Relaxed structures: P21/m Ir4Si5(100) on P42/mnm MoO2(100)

2 cells of Ir4Si5(100) on 7 of MoO2(100), with [010] along [012]; the film is strained by +4.8% and −0.4% in the plane and −1.6% along its normal. The learned potential PET-MAD placed the film on the substrate, for up to three pairs of terminations. DFT then relaxed up to 6 Å on each side of the interface, with the rest of the substrate held and the rest of the film rigid, and the same atoms of each slab alone.

The interface (32 Ir, 35 Mo, 70 O and 40 Si atoms), relaxed in r2SCAN+rVV10:
177
Lattice="-5.4114 4.912 0 -8.1171 -9.8239 0 0 0 38.4" pbc="T T F"
O -12.181 -4.741 7.095
O -9.476 -4.74 7.095
O -6.77 -4.74 7.095
O -4.064 -4.74 7.095
O -6.77 0.171 7.095
O -4.064 0.171 7.095
O -1.359 0.171 7.095
Mo -8.121 -9.805 8.435
Mo -10.827 -4.893 8.435
Mo -8.121 -4.893 8.435
Mo -5.415 -4.893 8.435
Mo -8.121 0.019 8.435
Mo -5.415 0.019 8.435
Mo -2.71 0.019 8.435
O -12.177 -6.048 9.307
O -9.471 -6.048 9.307
O -6.766 -6.048 9.307
O -9.471 -1.136 9.307
O -6.766 -1.136 9.307
O -4.06 -1.136 9.307
O -1.354 -1.136 9.307
O -8.117 -8.427 9.678
O -10.822 -3.515 9.678
O -8.117 -3.515 9.678
O -5.411 -3.515 9.678
O -8.117 1.397 9.678
O -5.411 1.397 9.678
O -2.705 1.397 9.678
Mo -9.471 -7.381 10.851
Mo -6.765 -7.381 10.851
Mo -9.471 -2.469 10.851
Mo -6.765 -2.469 10.851
Mo -4.059 -2.469 10.851
Mo -6.765 2.443 10.851
Mo -4.059 2.443 10.851
O -10.824 -6.293 11.855
O -8.118 -6.293 11.855
O -5.412 -6.293 11.855
O -8.118 -1.381 11.855
O -5.412 -1.381 11.855
O -2.707 -1.381 11.855
O -5.412 3.531 11.855
O -12.175 -3.844 12.176
O -9.47 -3.844 12.176
O -6.764 -3.844 12.176
O -4.058 -3.844 12.176
O -6.764 1.068 12.176
O -4.058 1.068 12.176
O -1.353 1.068 12.176
Mo -10.823 -4.912 13.267
Mo -8.117 -4.912 13.267
Mo -5.411 -4.912 13.267
Mo -8.117 0 13.267
Mo -5.411 0 13.267
Mo -2.706 0 13.267
Mo 0 0 13.267
O -12.162 -5.997 14.33
O -9.485 -5.987 14.315
O -6.761 -6.017 14.282
O -9.487 -1.1 14.277
O -6.736 -1.089 14.291
O -4.059 -1.104 14.31
O -1.347 -1.105 14.302
O -10.845 -3.569 14.644
O -5.37 -3.577 14.648
O -8.134 -8.41 14.722
O -8.119 -3.469 14.68
O -2.71 1.34 14.66
O -8.114 1.356 14.686
O -5.375 1.37 14.71
Mo -9.593 -7.316 15.706
Mo -6.674 -7.335 15.704
Mo -4.109 -2.488 15.735
Mo -9.622 -2.417 15.694
Mo -6.635 -2.443 15.665
Mo -3.978 2.44 15.743
Mo -6.769 2.475 15.68
O -8.085 -1.373 16.605
O -8.143 -6.275 16.705
O -5.48 -6.111 16.658
O -5.373 -1.266 16.745
O -5.407 3.574 16.726
O -2.664 -1.353 16.758
O -10.802 -6.251 16.945
O -6.795 -3.814 17.045
O -9.483 -3.754 17.148
O -6.827 1.152 17.18
O -1.322 1.171 17.189
O -4.06 -3.862 17.285
O -12.117 -3.759 17.298
O -4.036 1.127 17.3
Mo -8.071 -4.871 18.104
Mo -8.038 -0.155 18.076
Mo -2.514 -0.062 18.078
Mo -0.072 -0.051 18.099
Mo -5.581 0.004 18.107
Mo -5.624 -4.96 18.227
Mo -10.766 -4.9 18.183
O -9.628 -1.525 18.665
O -6.641 -1.566 18.885
O -1.249 -1.456 19.049
O -7.019 -6.056 19.239
O -12.186 -5.396 19.431
O -4.001 -0.399 19.36
O -9.481 -4.672 19.557
Si -6.561 -3.008 19.799
Si -9.737 -1.411 20.3
Ir -4.59 -3.928 20.645
Si -6.448 3.213 20.676
Ir -7.464 -1.055 20.908
Si -3.936 0.144 20.985
Ir -6.593 -6.226 21.486
Ir -9.551 -3.463 21.608
Ir -5.948 1.152 21.608
Ir -4.073 3.372 21.68
Ir -1.474 0.574 21.773
Ir -3.046 -1.873 21.9
Si -5.513 -1.983 22.041
Si -8.28 0.586 22.306
Si -5.502 -4.6 22.691
Si -8.046 -7.517 22.85
Si -8.057 -4.816 22.903
Si -8.215 -2.025 22.876
Si -10.609 -7.56 22.956
Si -10.725 -4.981 22.983
Si -13.278 -5.107 23.107
Si -10.78 -2.28 23.211
Si -4.975 2.049 23.592
Si -2.296 -0.527 23.764
Ir -4.771 -0.813 24.024
Ir -6.582 -3.103 24.056
Ir -9.368 -0.512 24.201
Ir -7.426 1.689 24.161
Ir -9.31 -6.247 24.565
Ir -12.068 -3.723 24.659
Ir -3.158 1.328 25.055
Si -4.176 -2.843 25.158
Si -6.839 -0.391 25.171
Ir -5.793 3.775 25.152
Si -7.903 -4.477 25.584
Si -10.616 -1.996 25.729
Si -8.855 -8.534 25.954
Si -11.56 -6.078 25.954
Ir -5.54 -4.465 26.388
Ir -8.245 -2.009 26.388
Si -4.463 -0.357 26.425
Si -7.169 2.099 26.425
Ir -7.409 -6.784 26.955
Ir -10.115 -4.328 26.955
Ir -2.016 -0.205 27.407
Ir -4.722 2.251 27.407
Ir -3.859 -2.425 27.542
Ir -6.564 0.031 27.542
Si -6.34 -2.579 27.841
Si -9.046 -0.123 27.841
Si -6.229 -5.321 28.45
Si -8.935 -2.865 28.45
Si -8.653 -8.262 28.467
Si -11.359 -5.806 28.467
Si -8.73 -5.469 28.705
Si -11.435 -3.013 28.705
Si -3.133 1.28 28.739
Si -5.839 3.736 28.739
Si -2.989 -1.406 29.546
Si -5.694 1.05 29.546
Ir -7.272 -3.759 29.775
Ir -9.977 -1.303 29.775
Ir -5.479 -1.509 29.866
Ir -8.185 0.947 29.866
Ir -10.016 -7.026 29.988
Ir -12.722 -4.57 29.988
Si -4.921 -3.647 30.619
Si -7.626 -1.191 30.619
Ir -3.703 0.534 30.817
Ir -6.409 2.99 30.817
Si -1.344 0.483 31.254
Si -4.05 2.939 31.254

The strained slab of P21/m Ir4Si5(100) alone (32 Ir and 40 Si atoms), relaxed in r2SCAN+rVV10:
72
Lattice="-5.4114 4.912 0 -8.1171 -9.8239 0 0 0 24" pbc="T T F"
Si -7.224 -3.654 6.611
Si -9.976 -1.251 6.588
Ir -4.845 -3.745 6.952
Ir -7.633 -1.253 6.959
Si -3.53 0.684 7.08
Si -6.532 2.705 7.329
Ir -6.706 -5.963 7.786
Ir -9.4 -3.521 7.782
Ir -3.213 -1.475 7.915
Ir -5.68 0.623 7.917
Ir -1.272 0.688 8.02
Ir -4.081 3.026 8.005
Si -8.219 0.783 8.166
Si -5.635 -1.844 8.274
Si -5.438 -4.47 9.032
Si -8.179 -1.993 9.045
Si -7.951 -7.48 9.149
Si -10.681 -5.04 9.109
Si -10.484 -7.622 9.315
Si -13.182 -5.194 9.33
Si -8.046 -4.711 9.339
Si -10.752 -2.258 9.332
Si -2.26 -0.546 9.945
Si -4.955 1.831 9.958
Ir -7.43 1.728 10.19
Ir -6.581 -2.986 10.335
Ir -4.745 -0.759 10.288
Ir -9.288 -0.52 10.356
Ir -9.287 -6.187 10.829
Ir -11.977 -3.748 10.84
Si -4.105 -2.805 11.358
Si -6.835 -0.325 11.356
Ir -3.036 1.309 11.356
Ir -5.759 3.739 11.35
Si -7.835 -4.443 11.892
Si -10.535 -1.981 11.888
Si -8.787 -8.531 12.156
Si -11.493 -6.075 12.156
Ir -5.472 -4.463 12.59
Ir -8.178 -2.007 12.59
Si -4.396 -0.354 12.627
Si -7.101 2.102 12.627
Ir -7.342 -6.782 13.157
Ir -10.047 -4.326 13.157
Ir -1.948 -0.202 13.61
Ir -4.654 2.254 13.61
Ir -3.791 -2.423 13.744
Ir -6.497 0.033 13.744
Si -6.272 -2.576 14.043
Si -8.978 -0.12 14.043
Si -8.586 -8.259 14.669
Si -11.291 -5.804 14.669
Si -6.162 -5.319 14.652
Si -8.868 -2.863 14.652
Si -8.662 -5.466 14.907
Si -11.368 -3.01 14.907
Si -3.066 1.283 14.941
Si -5.771 3.739 14.941
Si -2.921 -1.404 15.748
Si -5.627 1.052 15.748
Ir -7.204 -3.756 15.977
Ir -9.91 -1.3 15.977
Ir -5.411 -1.507 16.068
Ir -8.117 0.949 16.068
Ir -9.949 -7.023 16.19
Ir -12.654 -4.567 16.19
Si -4.853 -3.645 16.821
Si -7.559 -1.189 16.821
Ir -3.635 0.536 17.019
Ir -6.341 2.992 17.019
Si -1.276 0.486 17.456
Si -3.982 2.942 17.456
